Relaxed structures from a DFT study of one Zn atom on free-standing monolayer 1H-WSe2 with two neighbouring empty Se columns

They can include metastable forms and reference structures, such as a clean host or a free molecule. Learned potentials proposed many of the starting structures, and made any amorphous part.

A slab (Se50W27Zn), relaxed in r2SCAN+rVV10:
78
Lattice="14.8463 8.5715 0 -14.8463 8.5715 0 0 0 17" pbc="T T F"
Se -5.748 4.268 5.848
Se -12.644 9.817 5.834
Se 4.133 9.994 5.85
Se 7.484 9.989 5.849
Se 10.912 9.995 5.848
Se 5.762 12.856 5.849
Se -0.713 12.985 5.849
Se -2.15 15.876 5.784
Se -2.407 4.146 5.863
Se 0.777 4.09 5.864
Se 4.098 4.2 5.857
Se -7.458 7.142 5.852
Se -4.103 7.117 5.851
Se -0.809 7.093 5.853
Se 2.478 7.076 5.853
Se 5.809 7.118 5.857
Se -10.893 7.161 5.861
Se 9.204 7.169 5.866
Se -9.137 9.983 5.857
Se -5.755 10.005 5.857
Se -2.43 10.02 5.852
Se 0.843 9.992 5.85
Se -7.388 12.852 5.853
Se -4.015 12.918 5.866
Se 2.408 12.946 5.862
W 0.543 2.137 7.505
W -2.207 2.214 7.504
W 2.453 5.139 7.507
W -7.421 5.226 7.506
W -4.088 5.19 7.506
W -0.803 5.155 7.511
W 5.778 5.196 7.508
W -12.697 7.934 7.506
W -9.148 8.087 7.507
W -5.77 8.081 7.507
W -2.449 8.085 7.508
W 0.838 8.064 7.509
W 4.136 8.068 7.507
W 7.493 8.085 7.507
W 10.941 8.125 7.507
W -10.84 10.859 7.508
W -7.435 10.94 7.508
W 5.799 10.941 7.506
W 9.161 10.935 7.505
W -4.076 10.979 7.508
W -0.774 11 7.508
W 2.473 10.971 7.507
W -5.704 13.824 7.508
W 4.086 13.831 7.506
W -2.32 13.945 7.506
W 0.839 14.086 7.506
W -0.642 16.741 7.498
Se 9.205 7.169 9.149
Se -4.014 12.919 9.149
Se -2.411 4.143 9.151
Se 0.78 4.088 9.152
Se 4.099 4.2 9.159
Se -5.749 4.267 9.164
Se -7.458 7.142 9.161
Se -4.104 7.115 9.164
Se -0.809 7.095 9.166
Se 2.479 7.075 9.162
Se 5.809 7.119 9.158
Se -10.893 7.161 9.152
Se -12.647 9.815 9.182
Se -9.137 9.982 9.158
Se -5.755 10.004 9.158
Se -2.43 10.02 9.165
Se 0.844 9.993 9.165
Se 4.133 9.994 9.164
Se 7.485 9.99 9.162
Se 10.912 9.997 9.164
Se -7.388 12.852 9.162
Se 2.408 12.947 9.151
Se 5.762 12.856 9.163
Se -0.712 12.987 9.164
Se -2.142 15.882 9.224
Zn -0.814 1.589 11.216

A slab (Se50W27Zn), relaxed in r2SCAN+rVV10:
78
Lattice="14.8463 8.5715 0 -14.8463 8.5715 0 0 0 17" pbc="T T F"
Se -2.44 4.29 6.848
Se 7.421 4.296 6.842
Se 5.798 7.137 6.848
Se -4.144 7.161 6.847
Se -5.805 10.016 6.846
Se -2.471 10.015 6.832
Se 0.844 9.992 6.837
Se 4.133 10.003 6.845
Se 7.482 10.01 6.845
Se -4.08 12.883 6.828
Se -0.752 12.901 6.82
Se 2.423 12.929 6.831
Se -2.229 15.769 6.767
Se 2.082 1.255 6.934
Se 0.741 4.173 6.89
Se 4.057 4.215 6.872
Se -5.765 4.29 6.86
Se -0.829 7.144 6.861
Se 2.467 7.101 6.855
Se -10.907 7.185 6.893
Se -7.491 7.158 6.859
Se 9.197 7.192 6.857
Se -9.186 9.986 6.869
Se 10.932 10.046 6.872
Se 5.74 12.877 6.861
W -0.389 16.276 8.357
W 3.981 2.311 8.537
W -2.28 2.487 8.55
W -7.443 5.247 8.515
W -0.836 5.243 8.548
W 2.426 5.194 8.532
W 5.756 5.221 8.503
W -4.119 5.261 8.519
W -9.162 8.094 8.534
W -5.809 8.107 8.508
W -2.487 8.118 8.511
W 0.83 8.094 8.512
W 4.13 8.085 8.504
W 7.484 8.102 8.499
W 10.936 8.124 8.494
W 9.148 10.949 8.508
W -7.472 10.959 8.502
W -4.117 10.978 8.495
W -0.802 10.96 8.491
W 2.471 10.975 8.501
W 5.793 10.952 8.505
W -5.726 13.83 8.489
W 4.054 13.836 8.522
W -2.393 13.853 8.467
W 0.81 13.962 8.484
W 0.492 2.367 8.609
W -12.636 7.93 8.579
Zn -0.936 0.881 10.138
Se 9.203 7.18 10.131
Se -4.067 12.901 10.146
Se -0.759 12.906 10.143
Se 2.255 1.328 10.208
Se 0.769 4.247 10.233
Se 4.088 4.24 10.167
Se -5.775 4.284 10.167
Se -2.474 4.318 10.221
Se 7.436 4.304 10.151
Se -10.857 7.139 10.217
Se 2.477 7.126 10.175
Se 5.805 7.138 10.154
Se -7.47 7.153 10.177
Se -4.148 7.173 10.175
Se -0.832 7.178 10.187
Se -9.151 10.006 10.17
Se -5.796 10.027 10.155
Se -2.469 10.034 10.164
Se 0.838 10.008 10.163
Se 4.13 10.006 10.16
Se 7.475 10.001 10.162
Se 10.886 10.022 10.165
Se 2.405 12.917 10.178
Se 5.744 12.863 10.166
Se -2.158 15.763 10.167

A slab (Se50W27Zn), relaxed in r2SCAN+rVV10:
78
Lattice="14.8463 8.5715 0 -14.8463 8.5715 0 0 0 17" pbc="T T F"
Se -2.462 4.375 6.738
Se 2.654 12.783 6.705
Se -4.189 12.87 6.74
Se 2.149 1.249 6.828
Se 4.03 4.213 6.81
Se -5.74 4.325 6.806
Se 0.742 4.263 6.752
Se 7.371 4.286 6.813
Se -10.879 7.11 6.793
Se 2.458 7.136 6.808
Se 5.783 7.112 6.809
Se -7.484 7.169 6.809
Se -4.137 7.225 6.798
Se -0.834 7.235 6.792
Se 9.125 7.183 6.819
Se 12.452 7.197 6.755
Se -9.2 9.985 6.806
Se -5.819 10.032 6.816
Se 4.189 9.955 6.815
Se 7.489 10.005 6.813
Se -2.429 10.133 6.82
Se 0.849 10.076 6.819
Se 10.856 10.098 6.783
Se 5.843 12.848 6.812
Se -0.671 13.179 6.895
Zn 13.876 9.117 7.537
W 3.944 2.292 8.448
W 0.466 2.45 8.412
W -2.292 2.57 8.414
W -0.845 5.298 8.436
W -12.646 7.758 8.432
W 2.393 5.203 8.455
W 5.705 5.204 8.467
W 9.067 5.242 8.467
W -7.394 5.26 8.473
W -4.097 5.311 8.457
W -9.188 8.088 8.463
W -5.814 8.126 8.466
W 0.826 8.146 8.465
W 4.14 8.056 8.474
W 7.451 8.092 8.469
W -2.483 8.193 8.46
W 10.812 8.198 8.456
W -7.511 10.948 8.466
W 2.558 10.928 8.486
W 5.831 10.94 8.48
W -4.141 11.022 8.467
W 9.156 10.988 8.46
W -0.762 11.1 8.479
W 1.291 13.685 8.517
W -2.676 13.838 8.479
W 4.177 13.783 8.484
W -0.495 15.339 8.515
Se 2.072 1.234 10.021
Se 0.713 4.23 10.13
Se 4.016 4.202 10.107
Se -5.722 4.32 10.123
Se -2.431 4.346 10.145
Se 7.369 4.284 10.121
Se -10.902 7.143 10.122
Se 2.448 7.118 10.124
Se 5.786 7.106 10.132
Se -7.486 7.176 10.127
Se -4.13 7.216 10.125
Se -0.838 7.211 10.113
Se 9.142 7.188 10.105
Se 4.195 9.944 10.146
Se -9.215 9.989 10.114
Se -5.821 10.03 10.117
Se 7.509 10.004 10.13
Se -2.436 10.118 10.118
Se 0.84 10.057 10.131
Se 10.929 10.098 10.089
Se 5.855 12.851 10.148
Se -0.709 13.138 10.098
Se 12.48 7.226 10.153
Se -4.192 12.868 10.197
Se 2.674 12.771 10.295
